Relaxed structures from a DFT study of Sn on Sb's site at the intrinsic stacking fault on (111) in AlSb (F-43m)

They can include metastable forms, forms that only their symmetry keeps from distorting, and reference structures, such as a clean host or a free molecule. Many lattices were held, and may come from another functional. Learned potentials proposed many of the starting structures, and made any amorphous part.

A periodic cell with the fault and a point defect at one site (96 Al, 95 Sb and 1 Sn atoms, charge -1), relaxed in r2SCAN:
192
Lattice="13.1117 -7.5701 0 0 15.1401 0 0 0 28.5801" pbc="T T T"
Sb 6.552 -3.783 2.658
Sb 10.927 -3.786 2.66
Sb 0 0 2.661
Sb 4.371 0 2.66
Sb 8.742 0 2.663
Sb 2.186 3.784 2.659
Sb 6.561 3.787 2.658
Sb 10.928 3.784 2.659
Sb 0.001 7.564 2.658
Sb 4.371 7.57 2.663
Sb 8.742 7.57 2.66
Sb 2.185 11.355 2.66
Al 8.737 -5.044 3.55
Al 4.376 2.526 3.55
Al 0.001 10.088 3.55
Al 2.187 -1.262 3.557
Al 6.555 -1.261 3.559
Al 10.927 -1.264 3.559
Al 0.001 2.524 3.557
Al 8.743 2.523 3.559
Al 2.186 6.307 3.559
Al 6.558 6.309 3.559
Al 10.926 6.308 3.557
Al 4.369 10.094 3.559
Sb 8.735 -5.044 6.22
Sb 2.183 -1.26 6.229
Sb 6.553 -1.261 6.233
Sb 10.927 -1.265 6.232
Sb 0 2.521 6.228
Sb 4.377 2.526 6.22
Sb 8.744 2.524 6.232
Sb 2.186 6.305 6.232
Sb 6.559 6.31 6.232
Sb 10.928 6.309 6.228
Sb 0 10.087 6.22
Sb 4.368 10.096 6.233
Al 10.918 -6.304 7.121
Al 4.366 -2.52 7.131
Al 8.739 -2.524 7.126
Al 2.194 1.267 7.121
Al 6.557 1.264 7.126
Al 10.929 1.259 7.126
Al 0.001 5.042 7.131
Al 4.374 5.046 7.126
Al 8.745 5.049 7.131
Al 2.184 8.829 7.126
Al 6.555 8.835 7.126
Al 0 12.607 7.121
Sb 10.934 -6.313 9.78
Sb 4.362 -2.519 9.804
Sb 8.741 -2.527 9.798
Sb 2.176 1.257 9.781
Sb 6.554 1.262 9.798
Sb 10.929 1.262 9.798
Sb 0 5.038 9.803
Sb 4.371 5.044 9.798
Sb 8.749 5.051 9.804
Sb 2.183 8.834 9.798
Sb 6.558 8.833 9.798
Sb -0.001 12.626 9.781
Al 6.55 -3.782 10.697
Al 10.924 -3.799 10.702
Al -0.001 0 10.739
Al 4.36 0.01 10.702
Al 8.742 0 10.691
Al 2.189 3.772 10.702
Al 6.562 3.787 10.697
Al 10.94 3.788 10.702
Al 0.001 7.563 10.697
Al 4.371 7.57 10.691
Al 8.751 7.579 10.702
Al 2.172 11.36 10.702
Sb 6.548 -3.781 13.383
Sb 10.91 -3.79 13.387
Sn 0.001 0 13.373
Sb 4.374 0.016 13.387
Sb 8.741 -0.001 13.376
Sb 2.201 3.781 13.387
Sb 6.563 3.788 13.383
Sb 10.938 3.772 13.387
Sb 0 7.562 13.383
Sb 4.37 7.57 13.376
Sb 8.736 7.585 13.387
Sb 2.173 11.344 13.387
Al 10.969 -6.334 14.259
Al 4.355 -2.515 14.263
Al 8.738 -2.52 14.269
Al 2.143 1.238 14.26
Al 6.56 1.26 14.269
Al 10.923 1.257 14.269
Al 0 5.03 14.262
Al 4.373 5.051 14.269
Al 8.755 5.054 14.263
Al 2.188 8.828 14.269
Al 6.551 8.831 14.27
Al -0.001 12.665 14.26
Sb 10.918 -6.303 16.96
Sb 4.364 -2.52 16.959
Sb 8.739 -2.523 16.962
Sb 2.194 1.266 16.961
Sb 6.557 1.263 16.962
Sb 10.927 1.26 16.962
Sb 0 5.039 16.959
Sb 4.373 5.047 16.962
Sb 8.748 5.05 16.959
Sb 2.185 8.83 16.962
Sb 6.555 8.832 16.962
Sb 0 12.607 16.961
Al 6.55 -3.782 17.849
Al 0 0 17.835
Al 6.563 3.788 17.849
Al 0.001 7.563 17.849
Al 10.924 -3.791 17.856
Al 4.367 0.005 17.856
Al 8.741 0 17.853
Al 2.189 3.779 17.856
Al 10.934 3.785 17.856
Al 4.371 7.57 17.853
Al 8.746 7.575 17.856
Al 2.179 11.356 17.856
Sb 6.557 -3.786 20.531
Sb 10.928 -3.782 20.536
Sb 0.001 0 20.52
Sb 4.373 -0.003 20.536
Sb 8.741 0 20.533
Sb 2.185 3.788 20.535
Sb 6.556 3.784 20.531
Sb 10.924 3.784 20.536
Sb 0 7.57 20.531
Sb 4.371 7.569 20.533
Sb 8.74 7.567 20.536
Sb 2.189 11.354 20.536
Al 8.743 -5.048 21.422
Al 2.183 -1.26 21.42
Al 6.557 -1.263 21.425
Al 10.927 -1.26 21.425
Al 0.001 2.519 21.42
Al 4.37 2.522 21.422
Al 8.74 2.523 21.425
Al 2.185 6.31 21.425
Al 6.556 6.307 21.425
Al 10.931 6.31 21.42
Al 0 10.094 21.421
Al 4.373 10.092 21.425
Sb 8.742 -5.047 24.102
Sb 2.186 -1.262 24.1
Sb 6.558 -1.263 24.104
Sb 10.927 -1.261 24.104
Sb 0.001 2.522 24.1
Sb 4.371 2.523 24.102
Sb 8.74 2.522 24.104
Sb 2.186 6.309 24.103
Sb 6.556 6.307 24.104
Sb 10.928 6.308 24.1
Sb 0.001 10.093 24.102
Sb 4.373 10.092 24.104
Al 10.928 -6.309 24.994
Al 4.371 -2.523 24.993
Al 8.743 -2.524 24.996
Al 2.186 1.261 24.994
Al 6.556 1.261 24.996
Al 10.927 1.262 24.996
Al 0.001 5.045 24.993
Al 4.371 5.046 24.996
Al 8.743 5.047 24.993
Al 2.186 8.832 24.996
Al 6.558 8.831 24.996
Al 0.001 12.617 24.994
Sb 10.927 -6.309 27.671
Sb 4.37 -2.523 27.669
Sb 8.742 -2.524 27.673
Sb 2.186 1.261 27.671
Sb 6.557 1.261 27.673
Sb 10.927 1.261 27.672
Sb 0.001 5.045 27.669
Sb 4.372 5.047 27.672
Sb 8.743 5.047 27.669
Sb 2.186 8.831 27.672
Sb 6.556 8.831 27.673
Sb 0.001 12.616 27.671
Al 6.555 -3.784 28.564
Al 10.928 -3.785 28.565
Al 0.001 0 28.567
Al 4.371 0 28.565
Al 8.742 0 28.568
Al 2.186 3.785 28.565
Al 6.559 3.786 28.564
Al 10.927 3.785 28.565
Al 0.001 7.567 28.564
Al 4.372 7.57 28.568
Al 8.742 7.57 28.565
Al 2.186 11.355 28.565

A periodic cell with the fault and a point defect at one site (96 Al, 95 Sb and 1 Sn atoms, charge -1), relaxed in r2SCAN:
192
Lattice="13.1117 -7.5701 0 0 15.1401 0 0 0 28.5801" pbc="T T T"
Sb 6.555 -3.785 2.657
Sb 10.927 -3.785 2.661
Sb 0 0 2.659
Sb 4.371 0 2.658
Sb 8.741 0.001 2.657
Sb 2.185 3.785 2.658
Sb 6.555 3.785 2.661
Sb 10.927 3.785 2.657
Sb 0 7.569 2.657
Sb 4.371 7.569 2.657
Sb 8.742 7.571 2.657
Sb 2.185 11.356 2.661
Al 8.74 -5.046 3.552
Al 2.186 -1.261 3.554
Al 6.556 -1.261 3.553
Al 10.926 -1.261 3.552
Al 0.001 2.523 3.554
Al 4.37 2.523 3.554
Al 8.743 2.524 3.552
Al 2.186 6.309 3.553
Al 6.557 6.309 3.552
Al 10.927 6.308 3.553
Al 0 10.092 3.552
Al 4.371 10.092 3.552
Sb 8.739 -5.046 6.226
Sb 2.185 -1.261 6.228
Sb 6.556 -1.261 6.228
Sb 10.925 -1.261 6.226
Sb 0.001 2.523 6.228
Sb 4.37 2.523 6.228
Sb 8.743 2.525 6.226
Sb 2.186 6.308 6.228
Sb 6.558 6.309 6.226
Sb 10.927 6.309 6.228
Sb 0 10.091 6.227
Sb 4.371 10.091 6.226
Al 10.925 -6.306 7.121
Al 8.741 -2.523 7.125
Al 13.109 -2.523 7.121
Al 2.186 1.262 7.129
Al 6.558 1.264 7.121
Al 10.927 1.262 7.125
Al 4.374 5.047 7.121
Al 8.742 5.047 7.125
Al 2.186 8.831 7.125
Al 6.556 8.832 7.125
Al 0.001 12.614 7.121
Al 4.37 12.614 7.121
Sb 10.924 -6.307 9.792
Sb 8.742 -2.524 9.798
Sb 13.109 -2.522 9.791
Sb 2.185 1.262 9.798
Sb 6.558 1.263 9.791
Sb 10.927 1.261 9.798
Sb 4.374 5.048 9.791
Sb 8.74 5.046 9.798
Sb 2.185 8.832 9.798
Sb 6.556 8.832 9.798
Sb 0 12.614 9.792
Sb 4.37 12.614 9.791
Al 6.555 -3.784 10.7
Al 10.928 -3.786 10.703
Al 4.377 -0.003 10.693
Al 8.741 0 10.7
Al 2.186 3.792 10.693
Al 6.555 3.784 10.703
Al 10.927 3.786 10.7
Al 0 7.569 10.7
Al 4.371 7.569 10.7
Al 8.742 7.57 10.7
Al 13.106 7.567 10.694
Al 2.186 11.357 10.703
Sb 6.554 -3.784 13.384
Sb 10.932 -3.789 13.387
Sb 0.009 0.005 13.366
Sb 4.362 0.005 13.365
Sb 8.739 0.001 13.384
Sb 2.185 3.775 13.365
Sb 6.55 3.781 13.387
Sb 10.928 3.787 13.384
Sb 0 7.567 13.384
Sb 4.37 7.567 13.384
Sb 8.744 7.571 13.384
Sb 2.185 11.362 13.387
Al 4.372 -2.51 14.29
Al 8.744 -2.526 14.283
Al 2.185 1.261 14.33
Al 6.544 1.252 14.29
Al 10.926 1.261 14.283
Al 0.013 5.041 14.289
Al 4.357 5.041 14.29
Al 8.737 5.044 14.283
Al 13.109 5.06 14.29
Al 2.185 8.835 14.283
Al 6.556 8.831 14.283
Al 10.937 8.823 14.29
Sb 4.386 -2.519 16.975
Sb 8.747 -2.526 16.969
Sb 6.56 1.246 16.975
Sn 2.185 1.262 16.966
Sb 10.927 1.262 16.968
Sb 8.737 5.044 16.969
Sb 0.012 5.057 16.975
Sb 4.359 5.058 16.975
Sb 13.097 5.051 16.975
Sb 2.186 8.837 16.969
Sb 6.556 8.832 16.968
Sb 10.923 8.816 16.975
Al 10.939 -3.792 17.842
Al 0.044 0.025 17.842
Al 4.328 0.025 17.842
Al 2.186 3.736 17.842
Al 6.544 3.778 17.842
Al 2.186 11.369 17.842
Al 8.745 0.001 17.852
Al 13.11 0.003 17.852
Al 10.926 3.782 17.852
Al 4.373 7.573 17.852
Al 8.738 7.571 17.852
Al 6.558 11.352 17.852
Sb 6.559 -3.784 20.533
Sb 10.933 -3.789 20.525
Sb 4.384 -0.008 20.53
Sb 8.742 -0.004 20.533
Sb 2.185 3.8 20.53
Sb 6.55 3.781 20.526
Sb 10.923 3.786 20.533
Sb 0.003 7.572 20.533
Sb 4.368 7.572 20.533
Sb 8.741 7.566 20.533
Sb 13.098 7.562 20.53
Sb 2.185 11.362 20.526
Al 8.745 -5.048 21.415
Al 6.555 -1.261 21.431
Al 10.929 -1.265 21.415
Al 2.185 -1.249 21.412
Al 0.011 2.517 21.412
Al 4.36 2.517 21.412
Al 8.737 2.523 21.415
Al 2.186 6.307 21.431
Al 6.553 6.305 21.415
Al 10.928 6.309 21.431
Al 0.001 10.098 21.415
Al 4.369 10.097 21.415
Sb 8.743 -5.048 24.098
Sb 2.185 -1.262 24.096
Sb 6.562 -1.265 24.11
Sb 10.928 -1.263 24.098
Sb 0 2.523 24.096
Sb 4.371 2.523 24.096
Sb 8.739 2.522 24.098
Sb 2.185 6.315 24.11
Sb 6.554 6.307 24.098
Sb 10.921 6.305 24.11
Sb 0 10.096 24.098
Sb 4.37 10.096 24.098
Al 10.929 -6.308 24.991
Al 4.37 -2.521 24.99
Al 8.746 -2.526 24.995
Al 2.185 1.262 24.988
Al 6.554 1.262 24.991
Al 10.927 1.262 24.986
Al 0.001 5.045 24.99
Al 4.37 5.045 24.99
Al 8.737 5.044 24.995
Al 2.186 8.837 24.995
Al 6.556 8.832 24.986
Al 0.001 12.619 24.991
Sb 10.927 -6.308 27.67
Sb 4.37 -2.523 27.67
Sb 8.744 -2.525 27.673
Sb 2.185 1.262 27.668
Sb 6.556 1.262 27.67
Sb 10.927 1.262 27.666
Sb 0 5.046 27.67
Sb 4.371 5.046 27.67
Sb 8.739 5.045 27.673
Sb 2.185 8.835 27.673
Sb 6.556 8.832 27.666
Sb 0.001 12.617 27.67
Al 6.556 -3.785 28.56
Al 10.928 -3.786 28.565
Al 0.001 0 28.562
Al 4.37 0 28.561
Al 8.742 0 28.56
Al 2.185 3.785 28.561
Al 6.554 3.784 28.565
Al 10.927 3.785 28.56
Al 0 7.57 28.56
Al 4.371 7.57 28.56
Al 8.741 7.57 28.56
Al 2.186 11.357 28.565

A periodic cell with the fault and a point defect at one site (96 Al, 95 Sb and 1 Sn atoms, charge -1), relaxed in r2SCAN:
192
Lattice="13.1117 -7.5701 0 0 15.1401 0 0 0 28.5801" pbc="T T T"
Sb 6.554 -3.783 2.664
Sb 10.921 -3.782 2.652
Sb 0.002 0.001 2.662
Sb 4.369 0.001 2.662
Sb 8.739 0.001 2.664
Sb 2.186 3.783 2.662
Sb 6.562 3.788 2.652
Sb 10.929 3.787 2.664
Sb 0 7.568 2.664
Sb 4.37 7.568 2.664
Sb 8.744 7.571 2.664
Sb 2.185 11.349 2.652
Al 8.741 -5.044 3.558
Al 13.103 -5.041 3.555
Al 6.553 -1.259 3.563
Al 10.924 -1.262 3.558
Al 4.38 2.529 3.555
Al 8.742 2.526 3.558
Al 2.186 6.304 3.563
Al 6.559 6.308 3.558
Al 10.93 6.311 3.563
Al 0.002 10.092 3.558
Al 4.369 10.092 3.558
Al 2.186 13.869 3.555
Sb 8.744 -5.047 6.231
Sb 2.185 -1.252 6.217
Sb 6.55 -1.258 6.236
Sb 10.928 -1.264 6.231
Sb 0.008 2.519 6.217
Sb 4.363 2.519 6.217
Sb 8.739 2.524 6.231
Sb 2.185 6.302 6.236
Sb 6.555 6.306 6.231
Sb 10.932 6.312 6.236
Sb 0.002 10.096 6.231
Sb 4.369 10.096 6.231
Al 10.937 -6.3 7.13
Al 8.738 -2.521 7.123
Al 13.11 -2.536 7.13
Al 6.546 1.27 7.13
Al 10.927 1.262 7.117
Al 4.373 5.034 7.13
Al 8.745 5.049 7.123
Al 2.186 8.828 7.123
Al 6.556 8.832 7.117
Al 0.012 12.621 7.13
Al 4.359 12.621 7.13
Al 2.186 1.262 7.17
Sb 4.383 -2.52 9.803
Sb 8.746 -2.526 9.798
Sb 6.56 1.249 9.803
Sn 2.185 1.262 9.792
Sb 10.927 1.261 9.791
Sb 8.737 5.044 9.798
Sb 13.099 5.05 9.803
Sb 0.009 5.056 9.803
Sb 4.362 5.056 9.803
Sb 2.185 8.837 9.798
Sb 6.556 8.832 9.791
Sb 10.923 8.819 9.803
Al 10.937 -3.791 10.678
Al 0.042 0.024 10.669
Al 4.329 0.024 10.67
Al 8.745 0.002 10.681
Al 13.108 0.002 10.68
Al 2.186 3.737 10.669
Al 6.546 3.779 10.678
Al 10.927 3.781 10.68
Al 4.375 7.573 10.681
Al 8.737 7.572 10.68
Al 2.185 11.367 10.678
Al 6.556 11.351 10.68
Sb 6.556 -3.785 13.374
Sb 10.931 -3.788 13.374
Sb 4.379 -0.005 13.372
Sb 8.741 0 13.374
Sb 2.185 3.795 13.372
Sb 6.551 3.782 13.374
Sb 10.926 3.785 13.374
Sb 0 7.57 13.374
Sb 4.371 7.57 13.374
Sb 8.741 7.57 13.374
Sb 13.103 7.565 13.372
Sb 2.185 11.36 13.374
Al 4.372 -2.517 14.275
Al 8.745 -2.526 14.268
Al 2.185 1.262 14.252
Al 6.551 1.257 14.275
Al 10.926 1.262 14.27
Al 0.006 5.045 14.275
Al 4.364 5.045 14.275
Al 8.737 5.044 14.268
Al 13.11 5.053 14.275
Al 2.185 8.836 14.268
Al 6.556 8.831 14.27
Al 10.931 8.827 14.275
Sb 10.925 -6.306 16.967
Sb 8.741 -2.523 16.961
Sb 13.11 -2.523 16.967
Sb 2.186 1.262 16.951
Sb 6.558 1.264 16.967
Sb 10.927 1.262 16.962
Sb 4.373 5.048 16.967
Sb 8.742 5.047 16.961
Sb 2.186 8.831 16.961
Sb 6.556 8.832 16.962
Sb 0.001 12.615 16.967
Sb 4.37 12.615 16.967
Al 6.556 -3.785 17.857
Al 10.925 -3.784 17.859
Al 0.004 0.002 17.852
Al 4.368 0.002 17.852
Al 8.742 0 17.857
Al 2.186 3.782 17.852
Al 6.558 3.786 17.859
Al 10.927 3.785 17.856
Al 0 7.57 17.857
Al 4.371 7.57 17.857
Al 8.741 7.57 17.856
Al 2.186 11.353 17.859
Sb 6.557 -3.785 20.535
Sb 10.926 -3.785 20.537
Sb 0.001 0.001 20.531
Sb 4.37 0.001 20.531
Sb 8.742 0 20.535
Sb 2.185 3.784 20.531
Sb 6.556 3.785 20.537
Sb 10.926 3.785 20.535
Sb 0 7.571 20.535
Sb 4.371 7.571 20.535
Sb 8.74 7.57 20.535
Sb 2.185 11.355 20.537
Al 8.741 -5.047 21.428
Al 2.186 -1.261 21.426
Al 6.555 -1.261 21.424
Al 10.927 -1.261 21.428
Al 0.001 2.523 21.426
Al 4.37 2.523 21.426
Al 8.742 2.523 21.428
Al 2.186 6.307 21.424
Al 6.556 6.309 21.428
Al 10.928 6.309 21.424
Al 0 10.094 21.428
Al 4.371 10.094 21.428
Sb 8.741 -5.047 24.105
Sb 2.185 -1.261 24.104
Sb 6.555 -1.261 24.101
Sb 10.927 -1.261 24.105
Sb 0 2.523 24.104
Sb 4.37 2.523 24.104
Sb 8.742 2.523 24.105
Sb 2.185 6.307 24.101
Sb 6.556 6.309 24.105
Sb 10.928 6.309 24.101
Sb 0 10.093 24.105
Sb 4.371 10.093 24.105
Al 10.927 -6.308 24.998
Al 4.371 -2.523 24.998
Al 8.739 -2.522 24.996
Al 2.186 1.262 25
Al 6.556 1.262 24.998
Al 10.927 1.262 25.001
Al 0.001 5.047 24.998
Al 4.371 5.047 24.998
Al 8.744 5.048 24.996
Al 2.186 8.83 24.996
Al 6.556 8.832 25.001
Al 0 12.617 24.998
Sb 10.927 -6.308 27.672
Sb 4.37 -2.523 27.672
Sb 8.737 -2.521 27.67
Sb 2.186 1.262 27.675
Sb 6.556 1.262 27.672
Sb 10.927 1.262 27.676
Sb 0 5.046 27.672
Sb 4.371 5.046 27.672
Sb 8.745 5.049 27.67
Sb 2.185 8.827 27.67
Sb 6.556 8.832 27.676
Sb 0.001 12.617 27.672
Al 6.555 -3.784 28.571
Al 10.923 -3.782 28.562
Al 0 0 28.571
Al 4.371 0 28.571
Al 8.74 0.001 28.571
Al 2.186 3.786 28.571
Al 6.56 3.788 28.562
Al 10.928 3.786 28.571
Al 0 7.569 28.571
Al 4.371 7.569 28.571
Al 8.743 7.571 28.571
Al 2.186 11.351 28.562

A periodic cell with the fault and a point defect at one site (96 Al, 95 Sb and 1 Sn atoms, charge -1), relaxed in r2SCAN:
192
Lattice="13.1117 -7.5701 0 0 15.1401 0 0 0 28.5801" pbc="T T T"
Al 0 0.001 0.035
Sb 6.56 -3.787 2.662
Sb 10.936 -3.775 2.669
Sn 0 0.001 2.659
Sb 4.374 -0.012 2.669
Sb 8.741 0 2.659
Sb 2.176 3.795 2.669
Sb 6.552 3.784 2.662
Sb 10.914 3.789 2.669
Sb 0 7.575 2.662
Sb 4.371 7.571 2.659
Sb 8.738 7.558 2.669
Sb 2.198 11.359 2.669
Al 8.751 -5.052 3.535
Al 6.559 -1.26 3.54
Al 10.924 -1.259 3.54
Al 2.143 -1.236 3.529
Al 0 2.475 3.529
Al 4.361 2.518 3.535
Al 8.741 2.521 3.54
Al 2.188 6.311 3.54
Al 6.553 6.311 3.54
Al 10.969 6.334 3.529
Al 0 10.106 3.535
Al 4.371 10.091 3.54
Sb 8.747 -5.049 6.219
Sb 2.198 -1.268 6.219
Sb 6.556 -1.264 6.223
Sb 10.929 -1.259 6.223
Sb 0 2.539 6.219
Sb 4.365 2.521 6.219
Sb 8.738 2.526 6.223
Sb 2.182 6.311 6.223
Sb 6.555 6.306 6.223
Sb 10.913 6.302 6.219
Sb 0 10.101 6.219
Sb 4.374 10.096 6.223
Al 10.938 -6.314 7.103
Al 4.369 -2.521 7.12
Al 8.744 -2.525 7.106
Al 2.174 1.256 7.103
Al 6.553 1.262 7.106
Al 10.927 1.266 7.106
Al 0 5.046 7.12
Al 4.368 5.045 7.106
Al 8.743 5.049 7.12
Al 2.185 8.836 7.106
Al 6.559 8.832 7.106
Al 0 12.631 7.103
Sb 10.926 -6.307 9.786
Sb 4.376 -2.526 9.798
Sb 8.743 -2.523 9.788
Sb 2.185 1.263 9.786
Sb 6.554 1.262 9.788
Sb 10.926 1.265 9.788
Sb 4.369 5.047 9.788
Sb 8.735 5.044 9.798
Sb 0 5.054 9.798
Sb 2.185 8.835 9.788
Sb 6.557 8.832 9.788
Sb 0 12.618 9.786
Al 6.56 -3.786 10.691
Al 10.928 -3.785 10.686
Al 0 0.001 10.684
Al 4.369 0.001 10.686
Al 8.741 0.001 10.683
Al 2.184 3.785 10.686
Al 6.552 3.784 10.691
Al 10.927 3.788 10.686
Al 0 7.576 10.691
Al 4.371 7.571 10.683
Al 8.743 7.571 10.686
Al 2.185 11.358 10.686
Sb 6.558 -3.785 13.38
Sb 10.926 -3.785 13.377
Sb 0 0.001 13.375
Sb 4.37 0.001 13.377
Sb 8.741 0.001 13.375
Sb 2.185 3.786 13.377
Sb 6.554 3.785 13.38
Sb 10.927 3.786 13.377
Sb 0 7.573 13.38
Sb 4.37 7.571 13.375
Sb 8.741 7.571 13.377
Sb 2.184 11.356 13.377
Al 10.926 -6.308 14.278
Al 4.37 -2.523 14.276
Al 8.742 -2.522 14.279
Al 2.184 1.262 14.278
Al 6.555 1.261 14.28
Al 10.925 1.263 14.28
Al 0 5.047 14.276
Al 4.369 5.048 14.28
Al 8.741 5.048 14.276
Al 2.186 8.833 14.279
Al 6.555 8.831 14.279
Al 0 12.618 14.278
Sb 10.927 -6.307 16.966
Sb 4.37 -2.522 16.963
Sb 8.741 -2.522 16.967
Sb 2.185 1.263 16.966
Sb 6.557 1.262 16.967
Sb 10.926 1.262 16.967
Sb 0 5.046 16.963
Sb 4.371 5.048 16.967
Sb 8.742 5.048 16.963
Sb 2.186 8.832 16.967
Sb 6.556 8.832 16.967
Sb 0 12.618 16.966
Al 6.554 -3.783 17.861
Al 10.927 -3.784 17.863
Al 0 0.001 17.865
Al 4.371 0.001 17.863
Al 8.742 0.001 17.866
Al 2.185 3.786 17.863
Al 6.558 3.787 17.861
Al 10.927 3.786 17.863
Al 0 7.569 17.861
Al 4.371 7.571 17.866
Al 8.742 7.571 17.863
Al 2.186 11.356 17.863
Sb 6.552 -3.782 20.534
Sb 10.926 -3.785 20.537
Sb 0 0.001 20.539
Sb 4.37 0.001 20.537
Sb 8.741 0.001 20.54
Sb 2.186 3.785 20.537
Sb 6.56 3.788 20.534
Sb 10.927 3.786 20.537
Sb 0 7.566 20.534
Sb 4.371 7.571 20.54
Sb 8.741 7.571 20.537
Sb 2.185 11.356 20.537
Al 8.737 -5.044 21.427
Al 2.186 -1.261 21.435
Al 6.555 -1.26 21.435
Al 10.927 -1.262 21.435
Al 0 2.525 21.435
Al 4.375 2.526 21.427
Al 8.743 2.525 21.435
Al 2.186 6.308 21.435
Al 6.557 6.31 21.435
Al 10.926 6.309 21.435
Al 0 10.089 21.427
Al 4.37 10.095 21.435
Sb 8.736 -5.043 24.097
Sb 2.183 -1.26 24.107
Sb 6.554 -1.26 24.109
Sb 10.927 -1.264 24.109
Sb 0 2.521 24.107
Sb 4.376 2.527 24.097
Sb 8.743 2.525 24.109
Sb 2.185 6.306 24.108
Sb 6.558 6.31 24.109
Sb 10.929 6.31 24.107
Sb 0 10.087 24.097
Sb 4.369 10.095 24.109
Al 10.918 -6.303 25.001
Al 4.367 -2.521 25.007
Al 8.739 -2.523 25.003
Al 2.194 1.267 25.001
Al 6.557 1.265 25.003
Al 10.928 1.261 25.003
Al 0 5.043 25.007
Al 4.373 5.047 25.003
Al 8.745 5.049 25.007
Al 2.184 8.831 25.003
Al 6.555 8.835 25.003
Al 0 12.607 25.001
Sb 10.935 -6.312 27.662
Sb 4.365 -2.519 27.68
Sb 8.743 -2.525 27.676
Sb 2.177 1.258 27.662
Sb 6.553 1.262 27.676
Sb 10.928 1.264 27.676
Sb 0 5.04 27.68
Sb 4.369 5.045 27.676
Sb 8.747 5.051 27.68
Sb 2.184 8.835 27.676
Sb 6.559 8.832 27.676
Sb 0 12.627 27.662
Al 6.552 -3.782 28.567
Al 10.925 -3.797 28.574
Al 4.361 0.009 28.574
Al 8.741 0.001 28.564
Al 2.188 3.773 28.574
Al 6.56 3.788 28.566
Al 10.939 3.79 28.574
Al 0 7.566 28.566
Al 4.371 7.571 28.564
Al 8.751 7.579 28.574
Al 2.174 11.36 28.574
